Relaxed structures from a DFT study of interstitial H near the interface of pseudomorphic Si0.75Ge0.25 on Si(001)

They can include metastable forms and reference structures, such as a clean host or a free molecule. Learned potentials proposed many of the starting structures, and made any amorphous part.

A periodic cell (Ge30HSi210, charge +1), relaxed in r2SCAN:
241
Lattice="12.174 0 0 0 12.174 0 0 0 32.9198" pbc="T T T"
Si 7.912 0.606 0.701
Si 11.561 1.861 0.706
Si 3.036 3.04 0.724
Si 6.68 4.295 0.705
Ge 10.342 5.481 0.726
Si 1.828 6.691 0.721
Si 5.469 7.932 0.719
Ge 9.12 9.142 0.727
Ge 0.627 10.316 0.704
Si 4.266 11.573 0.73
Ge 0.011 0.032 2.099
Si 3.656 1.223 2.093
Ge 7.308 2.45 2.095
Si 10.966 3.64 2.117
Si 2.406 4.857 2.074
Si 6.104 6.115 2.068
Si 9.749 7.315 2.13
Si 1.229 8.487 2.118
Si 4.856 9.745 2.098
Si 8.472 10.985 2.099
Ge 4.248 5.502 3.449
Si 7.91 6.715 3.447
Si 1.861 0.615 3.477
Si 5.468 1.803 3.471
Si 9.161 3.035 3.486
Si 0.601 4.28 3.469
Si 11.579 7.9 3.484
Si 3.039 9.14 3.475
Si 6.67 10.358 3.47
Ge 10.306 11.573 3.506
Si 6.087 0.007 4.847
Si 3.611 7.323 4.848
Si 7.295 8.521 4.799
Si 10.972 9.714 4.836
Si 2.464 10.978 4.832
Si 9.719 1.248 4.9
Ge 1.208 2.439 4.876
Ge 4.868 3.631 4.884
Ge 8.531 4.883 4.861
Si 0.003 6.082 4.863
Si 7.887 0.643 6.228
Si 1.822 6.686 6.23
Ge 5.479 7.887 6.21
Ge 9.135 9.084 6.208
Ge 0.619 10.37 6.228
Si 4.261 11.617 6.206
Si 11.534 1.829 6.275
Si 3.029 3.052 6.288
Si 6.706 4.256 6.267
Si 10.381 5.468 6.256
Si -0.001 0.029 7.645
Si 3.656 1.227 7.622
Si 7.303 2.442 7.623
Si 10.957 3.653 7.641
Si 2.428 4.88 7.627
Si 6.079 6.056 7.628
Si 9.722 7.252 7.621
Si 1.208 8.501 7.586
Ge 4.881 9.787 7.602
Ge 8.538 10.978 7.616
Si 1.834 0.63 8.99
Si 5.476 1.855 8.981
Si 9.126 3.032 8.997
Si 0.613 4.267 9.002
Si 4.261 5.446 8.989
Si 7.904 6.65 8.975
Ge 11.555 7.915 9.002
Ge 3.006 9.144 8.999
Si 6.71 10.355 9.001
Si 10.376 11.575 9.023
Ge 6.118 0.026 10.373
Si 9.732 1.212 10.365
Si 1.254 2.453 10.357
Si 4.867 3.645 10.38
Si 8.486 4.844 10.353
Si 0.025 6.077 10.383
Ge 3.659 7.269 10.405
Ge 7.314 8.503 10.373
Si 10.953 9.761 10.407
Si 2.379 10.985 10.371
Ge 11.592 1.795 11.739
Si 6.688 4.255 11.749
Ge 10.321 5.507 11.73
Si 7.952 0.626 11.781
Si 3.046 3.053 11.755
Si 1.81 6.672 11.787
Si 5.499 7.873 11.788
Si 9.137 9.157 11.772
Si 0.608 10.34 11.763
Ge 4.223 11.577 11.756
Si 3.614 1.238 13.14
Si 7.324 2.451 13.119
Si 2.448 4.862 13.143
Si 9.698 7.335 13.133
Si 1.24 8.522 13.118
Si 8.528 10.967 13.144
Ge 10.959 3.656 13.166
Si 6.096 6.061 13.15
Ge 4.881 9.711 13.175
Si 0.011 12.132 13.154
Si 1.829 0.569 14.506
Ge 5.479 1.825 14.515
Si 9.098 3.068 14.525
Si 0.647 4.253 14.512
Si 4.265 5.474 14.517
Si 7.907 6.7 14.518
Ge 11.555 7.942 14.499
Si 3.022 9.103 14.542
Si 6.732 10.356 14.541
Si 10.354 11.549 14.505
Ge 9.717 1.212 15.893
Ge 1.23 2.411 15.903
Si 4.876 3.675 15.907
Si 8.519 4.885 15.891
Ge 0.019 6.068 15.915
Si 3.661 7.291 15.894
Si 7.315 8.522 15.893
Si 10.946 9.766 15.911
Si 2.434 10.939 15.89
Si 6.087 12.15 15.913
Si 7.884 0.59 17.292
Si 11.557 1.813 17.291
Si 3.079 3.042 17.28
Si 6.708 4.263 17.257
Si 10.329 5.463 17.281
Si 1.865 6.695 17.288
Si 5.485 7.915 17.253
Si 9.131 9.128 17.267
Si 0.607 10.354 17.26
Si 4.253 11.551 17.259
Si 3.664 1.207 18.632
Si 7.302 2.436 18.631
Si 10.937 3.634 18.63
Si 2.449 4.859 18.635
Si 6.11 6.089 18.611
Si 9.74 7.304 18.633
Si 1.225 8.526 18.621
Si 4.871 9.735 18.628
Si 8.515 10.943 18.642
Si -0.001 12.164 18.641
Si 1.831 0.601 19.99
Si 5.485 1.816 19.996
Si 9.123 3.036 20.003
Si 0.609 4.223 19.965
Si 4.297 5.448 19.969
Si 7.916 6.698 19.999
Si 11.575 7.921 19.983
Si 3.039 9.135 19.988
Si 6.691 10.34 20.001
Si 10.344 11.559 19.998
Si 12.128 6.046 21.302
Si 3.719 7.299 21.303
Si 9.734 1.212 21.363
Si 1.218 2.422 21.358
Si 4.886 3.641 21.361
Si 8.52 4.87 21.36
Si 7.301 8.52 21.364
Si 10.943 9.732 21.362
Si 2.452 10.96 21.363
Si 6.096 12.17 21.361
Si 1.931 6.387 22.493
Si 7.913 0.608 22.73
Si 11.554 1.849 22.719
Si 3.06 3.002 22.71
Si 6.702 4.256 22.729
Si 10.341 5.48 22.733
Si 5.487 7.905 22.74
Si 9.12 9.14 22.73
Si 0.581 10.431 22.701
Si 4.272 11.566 22.726
H 1.529 7.615 23.412
Si 12.156 0.05 24.107
Si 3.662 1.202 24.098
Si 7.306 2.433 24.092
Si 10.947 3.66 24.093
Si 2.462 4.794 24.115
Si 6.097 6.08 24.091
Si 9.73 7.316 24.082
Si 4.876 9.745 24.084
Si 8.518 10.964 24.096
Si 1.112 8.842 24.326
Si 1.825 0.63 25.459
Si 5.481 1.832 25.455
Si 9.125 3.048 25.457
Si 0.594 4.269 25.455
Si 4.273 5.487 25.454
Si 7.915 6.698 25.458
Si 11.498 7.927 25.517
Si 3.091 9.183 25.516
Si 6.694 10.353 25.459
Si 10.336 11.582 25.463
Si 6.084 0.008 26.82
Si 9.734 1.232 26.829
Si 1.216 2.453 26.826
Si 4.87 3.657 26.819
Si 8.519 4.872 26.82
Si 0.005 6.092 26.831
Si 3.645 7.303 26.825
Si 7.303 8.526 26.817
Si 10.93 9.777 26.857
Si 2.435 11.006 26.856
Si 7.906 0.618 28.184
Si 11.564 1.84 28.186
Si 3.045 3.058 28.184
Si 6.692 4.267 28.183
Si 10.341 5.481 28.182
Si 1.825 6.709 28.192
Si 5.478 7.917 28.176
Si 9.108 9.145 28.203
Si 0.606 10.363 28.195
Si 4.27 11.591 28.203
Si 7.296 2.442 29.547
Si 2.436 4.881 29.546
Si 6.077 6.091 29.541
Si 9.732 7.308 29.541
Si 1.218 8.536 29.55
Si 4.87 9.743 29.537
Si 0.001 0.017 29.55
Si 3.652 1.241 29.558
Si 10.955 3.662 29.553
Si 8.51 10.975 29.556
Si 1.827 0.621 30.912
Si 5.475 1.841 30.922
Si 9.122 3.048 30.905
Si 0.613 4.273 30.907
Si 4.256 5.49 30.913
Si 7.901 6.703 30.897
Si 11.56 7.916 30.894
Si 3.053 9.135 30.905
Si 6.684 10.358 30.909
Si 10.347 11.583 30.904
Si 10.95 9.744 32.236
Si 6.081 0.007 32.276
Si 9.739 1.228 32.274
Si 1.217 2.447 32.271
Si 4.856 3.665 32.281
Si 8.493 4.874 32.252
Si 0.016 6.105 32.26
Si 3.648 7.313 32.28
Si 7.274 8.522 32.256
Si 2.47 10.969 32.255

A periodic cell (Ge30HSi210, net moment 1 μB), relaxed in r2SCAN:
241
Lattice="12.174 0 0 0 12.174 0 0 0 32.9198" pbc="T T T"
Si 7.908 0.6 0.7
Si 11.557 1.854 0.703
Si 3.031 3.034 0.72
Si 6.673 4.287 0.701
Ge 10.337 5.475 0.725
Si 1.822 6.686 0.718
Si 5.461 7.926 0.718
Ge 9.112 9.133 0.727
Ge 0.621 10.31 0.702
Si 4.26 11.567 0.728
Ge 0.008 0.027 2.097
Si 3.654 1.219 2.091
Ge 7.305 2.445 2.093
Si 10.964 3.635 2.114
Si 2.403 4.853 2.07
Si 6.1 6.11 2.066
Si 9.745 7.309 2.129
Si 1.226 8.482 2.117
Si 4.852 9.74 2.097
Si 8.469 10.979 2.098
Ge 4.245 5.498 3.447
Si 7.907 6.71 3.447
Si 1.859 0.612 3.476
Si 5.466 1.799 3.47
Si 9.159 3.031 3.484
Si 0.6 4.277 3.467
Si 11.577 7.896 3.483
Si 3.036 9.137 3.474
Si 6.668 10.354 3.469
Ge 10.304 11.569 3.504
Si 6.088 0.005 4.846
Si 3.611 7.321 4.848
Si 7.295 8.518 4.798
Si 10.973 9.712 4.835
Si 2.465 10.976 4.831
Si 9.72 1.246 4.899
Ge 1.209 2.437 4.875
Ge 4.869 3.628 4.883
Ge 8.531 4.88 4.86
Si 0.004 6.08 4.862
Si 7.888 0.642 6.228
Si 1.823 6.684 6.229
Ge 5.48 7.885 6.21
Ge 9.136 9.083 6.207
Ge 0.62 10.368 6.227
Si 4.262 11.615 6.205
Si 11.535 1.828 6.274
Si 3.031 3.05 6.288
Si 6.707 4.254 6.267
Si 10.382 5.467 6.255
Si 0.003 0.029 7.644
Si 3.66 1.226 7.622
Si 7.306 2.441 7.623
Si 10.961 3.653 7.641
Si 2.432 4.879 7.626
Si 6.083 6.055 7.628
Si 9.726 7.253 7.62
Si 1.212 8.501 7.586
Ge 4.885 9.787 7.603
Ge 8.541 10.978 7.617
Si 1.839 0.629 8.989
Si 5.48 1.855 8.982
Si 9.13 3.033 8.997
Si 0.618 4.267 9.002
Si 4.265 5.447 8.99
Si 7.909 6.653 8.975
Ge 11.56 7.917 9.003
Ge 3.01 9.144 9.001
Si 6.714 10.357 9.002
Si 10.38 11.577 9.023
Ge 6.123 0.028 10.376
Si 9.738 1.215 10.366
Si 1.261 2.453 10.356
Si 4.873 3.647 10.38
Si 8.495 4.849 10.351
Si 0.033 6.078 10.383
Ge 3.666 7.271 10.407
Ge 7.321 8.506 10.376
Si 10.96 9.764 10.408
Si 2.385 10.987 10.373
Ge 11.601 1.796 11.738
Si 6.697 4.262 11.746
Ge 10.33 5.51 11.731
Si 7.958 0.631 11.783
Si 3.052 3.055 11.756
Si 1.817 6.674 11.79
Si 5.506 7.876 11.791
Si 9.146 9.162 11.774
Si 0.614 10.343 11.767
Ge 4.228 11.58 11.759
Si 3.62 1.243 13.143
Si 7.335 2.462 13.116
Si 2.458 4.866 13.146
Si 9.71 7.339 13.134
Si 1.248 8.526 13.121
Si 8.54 10.974 13.147
Ge 10.973 3.658 13.164
Si 6.106 6.065 13.153
Ge 4.889 9.715 13.177
Si 0.018 12.137 13.158
Si 1.836 0.576 14.513
Ge 5.49 1.843 14.509
Si 9.114 3.071 14.521
Si 0.658 4.259 14.516
Si 4.275 5.48 14.52
Si 7.92 6.704 14.517
Ge 11.564 7.947 14.505
Si 3.029 9.109 14.544
Si 6.742 10.363 14.54
Si 10.363 11.557 14.514
Ge 9.731 1.225 15.903
Ge 1.24 2.42 15.913
Si 4.885 3.684 15.912
Si 8.542 4.886 15.883
Ge 0.03 6.074 15.921
Si 3.671 7.298 15.895
Si 7.328 8.527 15.89
Si 10.956 9.772 15.919
Si 2.442 10.945 15.894
Si 6.104 12.17 15.897
Si 6.733 4.265 17.243
Si 5.499 7.924 17.248
Si 4.273 11.582 17.238
Si 7.891 0.6 17.293
Si 11.568 1.83 17.31
Si 3.086 3.057 17.294
Si 10.341 5.467 17.287
Si 1.876 6.705 17.294
Si 9.14 9.131 17.273
Si 0.617 10.358 17.272
Si 3.669 1.216 18.637
Si 7.307 2.443 18.635
Si 6.135 6.09 18.595
Si 9.755 7.306 18.638
Si 1.233 8.527 18.635
Si 4.902 9.77 18.594
Si 8.528 10.954 18.643
Si 0.009 12.173 18.649
Si 10.956 3.655 18.658
Si 2.447 4.875 18.652
Si 4.329 5.444 19.943
Si 3.074 9.2 19.94
Si 1.837 0.613 20.002
Si 5.485 1.83 20.005
Si 9.126 3.04 20.01
Si 0.617 4.261 20.011
Si 7.925 6.701 19.999
Si 11.58 7.921 20.002
Si 6.704 10.354 20.001
Si 10.354 11.564 20.005
Si 3.988 7.417 21.113
Si 6.096 0.004 21.364
Si 9.735 1.213 21.369
Si 1.208 2.429 21.369
Si 4.862 3.649 21.374
Si 8.487 4.861 21.364
Si 12.091 6.062 21.362
Si 7.351 8.54 21.361
Si 10.974 9.744 21.367
Si 2.451 10.965 21.373
H 2.734 6.999 22.045
Si 7.913 0.606 22.734
Si 11.556 1.822 22.734
Si 3.028 3.043 22.726
Si 6.677 4.253 22.734
Si 10.296 5.461 22.739
Si 5.558 7.942 22.741
Si 9.16 9.141 22.736
Si 0.617 10.354 22.726
Si 4.27 11.576 22.73
Si 1.481 6.588 22.993
Si 3.643 1.221 24.095
Si 7.295 2.43 24.096
Si 10.941 3.643 24.098
Si 6.074 6.08 24.093
Si 9.726 7.303 24.098
Si 4.861 9.746 24.091
Si 8.519 10.956 24.098
Si 12.167 12.172 24.096
Si 2.404 4.808 24.159
Si 1.157 8.564 24.161
Si 1.816 0.609 25.457
Si 5.468 1.826 25.456
Si 9.117 3.037 25.461
Si 0.572 4.23 25.496
Si 4.249 5.484 25.46
Si 7.897 6.695 25.458
Si 11.517 7.922 25.498
Si 3.04 9.129 25.46
Si 6.687 10.347 25.456
Si 10.339 11.566 25.464
Si 9.728 1.215 26.827
Si 1.195 2.412 26.848
Si 4.858 3.651 26.816
Si 8.508 4.866 26.819
Si 12.156 6.084 26.832
Si 3.637 7.304 26.822
Si 7.29 8.521 26.82
Si 10.921 9.75 26.85
Si 2.424 10.957 26.818
Si 6.073 12.173 26.818
Si 7.896 0.607 28.182
Si 11.546 1.815 28.203
Si 3.034 3.043 28.182
Si 6.681 4.259 28.181
Si 10.329 5.473 28.188
Si 1.812 6.696 28.184
Si 5.466 7.911 28.177
Si 9.101 9.137 28.2
Si 0.597 10.348 28.182
Si 4.247 11.566 28.181
Si 3.644 1.22 29.545
Si 7.288 2.432 29.544
Si 2.427 4.872 29.541
Si 6.069 6.084 29.539
Si 9.719 7.301 29.542
Si 1.209 8.524 29.542
Si 4.86 9.736 29.535
Si 10.944 3.652 29.554
Si 8.499 10.963 29.555
Si 12.165 12.166 29.552
Si 1.819 0.609 30.906
Si 5.465 1.827 30.913
Si 9.113 3.039 30.906
Si 0.606 4.264 30.903
Si 4.247 5.481 30.909
Si 7.891 6.696 30.898
Si 11.552 7.908 30.891
Si 3.042 9.127 30.901
Si 6.674 10.352 30.907
Si 10.337 11.567 30.905
Si 10.943 9.732 32.238
Si 6.075 0 32.275
Si 9.734 1.218 32.272
Si 1.213 2.438 32.266
Si 4.85 3.655 32.274
Si 8.486 4.866 32.251
Si 0.011 6.098 32.257
Si 3.642 7.306 32.277
Si 7.266 8.516 32.256
Si 2.465 10.962 32.253

A periodic cell (Ge30HSi210, charge -1), relaxed in r2SCAN:
241
Lattice="12.174 0 0 0 12.174 0 0 0 32.9198" pbc="T T T"
Si 7.914 0.598 0.691
Si 11.564 1.851 0.694
Si 3.038 3.03 0.712
Si 6.682 4.287 0.693
Ge 10.345 5.469 0.718
Si 1.831 6.68 0.71
Si 5.471 7.923 0.708
Ge 9.127 9.132 0.719
Ge 0.631 10.306 0.691
Si 4.27 11.562 0.715
Ge 0.014 0.022 2.088
Si 3.66 1.213 2.082
Ge 7.31 2.442 2.086
Si 10.969 3.629 2.11
Si 2.408 4.848 2.064
Si 6.108 6.107 2.059
Si 9.754 7.305 2.122
Si 1.231 8.477 2.108
Si 4.859 9.737 2.089
Si 8.475 10.977 2.09
Ge 4.25 5.496 3.441
Si 7.913 6.71 3.441
Si 1.864 0.608 3.469
Si 5.469 1.797 3.464
Si 9.162 3.027 3.48
Si 0.603 4.273 3.463
Si 11.583 7.893 3.479
Si 3.041 9.134 3.467
Si 6.672 10.352 3.464
Ge 10.308 11.567 3.499
Si 6.089 0.003 4.842
Si 3.612 7.318 4.844
Si 7.296 8.516 4.794
Si 10.974 9.709 4.832
Si 2.466 10.972 4.827
Si 9.721 1.242 4.897
Ge 1.211 2.433 4.871
Ge 4.869 3.625 4.879
Ge 8.533 4.877 4.856
Si 0.005 6.076 4.86
Si 7.888 0.64 6.226
Si 1.823 6.683 6.228
Ge 5.48 7.884 6.208
Ge 9.136 9.081 6.206
Ge 0.62 10.367 6.226
Si 4.261 11.614 6.204
Si 11.535 1.826 6.273
Si 3.03 3.049 6.286
Si 6.707 4.253 6.265
Si 10.382 5.465 6.255
Si -0.001 0.028 7.645
Si 3.656 1.225 7.622
Si 7.303 2.44 7.624
Si 10.958 3.651 7.641
Si 2.429 4.877 7.627
Si 6.08 6.053 7.628
Si 9.722 7.25 7.622
Si 1.209 8.499 7.586
Ge 4.881 9.785 7.602
Ge 8.538 10.976 7.617
Si 1.833 0.63 8.993
Si 5.476 1.854 8.983
Si 9.125 3.032 9
Si 0.613 4.267 9.004
Si 4.261 5.446 8.991
Si 7.904 6.65 8.978
Ge 11.554 7.917 9.005
Ge 3.005 9.145 9.003
Si 6.71 10.356 9.004
Si 10.375 11.576 9.026
Ge 6.115 0.027 10.379
Si 9.731 1.214 10.371
Si 1.251 2.454 10.362
Si 4.865 3.646 10.384
Si 8.486 4.846 10.358
Si 0.024 6.077 10.387
Ge 3.658 7.27 10.41
Ge 7.313 8.505 10.379
Si 10.952 9.763 10.413
Si 2.378 10.987 10.377
Ge 11.588 1.799 11.748
Ge 10.319 5.51 11.738
Si 7.949 0.63 11.788
Si 3.043 3.056 11.761
Si 6.686 4.259 11.755
Si 1.807 6.675 11.794
Si 5.497 7.877 11.796
Si 9.136 9.162 11.78
Si 0.606 10.345 11.771
Ge 4.22 11.58 11.765
Si 7.318 2.455 13.128
Si 9.697 7.339 13.142
Si 1.238 8.526 13.127
Si 3.61 1.243 13.15
Ge 10.954 3.661 13.179
Si 2.444 4.867 13.151
Si 6.093 6.065 13.159
Ge 4.878 9.714 13.185
Si 8.528 10.974 13.154
Si 0.009 12.137 13.165
Si 1.826 0.577 14.521
Ge 5.473 1.834 14.528
Si 9.089 3.074 14.538
Si 0.645 4.26 14.525
Si 4.26 5.482 14.527
Si 7.904 6.706 14.527
Ge 11.553 7.947 14.511
Si 10.351 11.559 14.52
Si 3.017 9.109 14.554
Si 6.729 10.363 14.551
Ge 9.715 1.224 15.911
Ge 1.227 2.421 15.922
Si 4.867 3.686 15.921
Si 8.509 4.891 15.906
Ge 0.016 6.074 15.93
Si 3.655 7.298 15.908
Si 7.312 8.528 15.902
Si 10.946 9.773 15.924
Si 2.429 10.946 15.905
Si 6.081 12.156 15.924
Si 7.876 0.599 17.303
Si 11.553 1.831 17.316
Si 3.073 3.058 17.302
Si 6.692 4.282 17.276
Si 10.322 5.466 17.292
Si 1.86 6.706 17.309
Si 5.482 7.927 17.264
Si 9.129 9.133 17.276
Si 0.605 10.361 17.28
Si 4.25 11.56 17.275
Si 3.659 1.218 18.647
Si 7.29 2.448 18.639
Si 6.086 6.106 18.639
Si 9.735 7.305 18.64
Si 1.22 8.535 18.648
Si 4.865 9.74 18.643
Si 8.516 10.95 18.648
Si 12.17 0.002 18.657
Si 10.946 3.657 18.662
Si 2.442 4.874 18.664
Si 1.828 0.614 20.007
Si 5.48 1.827 20.013
Si 9.114 3.045 20.007
Si 0.607 4.266 20.017
Si 4.269 5.497 20.012
Si 7.91 6.705 20.008
Si 11.56 7.913 19.998
Si 3.039 9.148 20.014
Si 6.694 10.347 20.005
Si 10.341 11.559 20.01
Si 9.728 1.22 21.361
Si 1.218 2.438 21.376
Si 4.875 3.666 21.362
Si 8.519 4.876 21.37
Si 0 6.097 21.372
Si 3.645 7.317 21.377
Si 7.296 8.525 21.375
Si 10.96 9.732 21.366
Si 2.432 10.972 21.381
Si 6.084 12.167 21.368
Si 7.91 0.606 22.727
Si 11.543 1.846 22.722
Si 3.051 3.076 22.724
Si 6.697 4.263 22.734
Si 10.347 5.487 22.732
Si 1.818 6.711 22.743
Si 5.472 7.922 22.741
Si 9.127 9.135 22.727
Si 0.602 10.364 22.737
Si 4.254 11.58 22.74
Si 12.103 0.01 24.063
Si 3.703 1.268 24.063
Si 7.32 2.437 24.092
Si 10.968 3.668 24.096
Si 2.427 4.881 24.097
Si 6.082 6.088 24.094
Si 9.735 7.312 24.092
Si 1.21 8.54 24.098
Si 4.854 9.749 24.098
Si 8.508 10.954 24.094
H 2.346 11.224 24.275
Si 1.911 0.356 25.257
Si 5.498 1.842 25.454
Si 9.144 3.043 25.45
Si 0.627 4.223 25.471
Si 4.262 5.467 25.455
Si 7.913 6.693 25.452
Si 11.566 7.907 25.454
Si 3.036 9.137 25.46
Si 6.686 10.34 25.45
Si 10.322 11.573 25.457
Si 1.259 2.315 26.722
Si 9.744 1.224 26.827
Si 4.866 3.646 26.821
Si 8.521 4.864 26.813
Si 0.006 6.07 26.804
Si 3.652 7.297 26.801
Si 7.305 8.52 26.814
Si 10.961 9.742 26.81
Si 6.081 12.172 26.811
Si 2.447 10.923 26.87
Si 11.605 1.832 28.144
Si 3.014 3.024 28.142
Si 7.908 0.61 28.172
Si 6.692 4.258 28.176
Si 10.353 5.466 28.169
Si 1.831 6.686 28.167
Si 5.476 7.904 28.166
Si 9.135 9.131 28.171
Si 0.606 10.342 28.195
Si 4.266 11.566 28.198
Si 0 0.009 29.529
Si 3.652 1.231 29.535
Si 7.298 2.431 29.539
Si 10.964 3.635 29.527
Si 2.439 4.853 29.516
Si 6.082 6.084 29.534
Si 9.738 7.295 29.525
Si 1.218 8.508 29.535
Si 4.882 9.729 29.532
Si 8.523 10.959 29.533
Si 1.829 0.606 30.892
Si 5.472 1.83 30.906
Si 9.131 3.036 30.89
Si 0.618 4.257 30.886
Si 4.253 5.474 30.894
Si 7.908 6.693 30.887
Si 11.564 7.897 30.885
Si 3.055 9.12 30.889
Si 6.699 10.343 30.896
Si 10.353 11.574 30.888
Si 8.499 4.861 32.24
Si 0.02 6.086 32.248
Si 7.283 8.511 32.249
Si 10.955 9.732 32.221
Si 2.474 10.957 32.239
Si 9.741 1.216 32.263
Si 1.22 2.433 32.255
Si 4.858 3.655 32.268
Si 3.652 7.299 32.267
Si 6.087 12.169 32.259
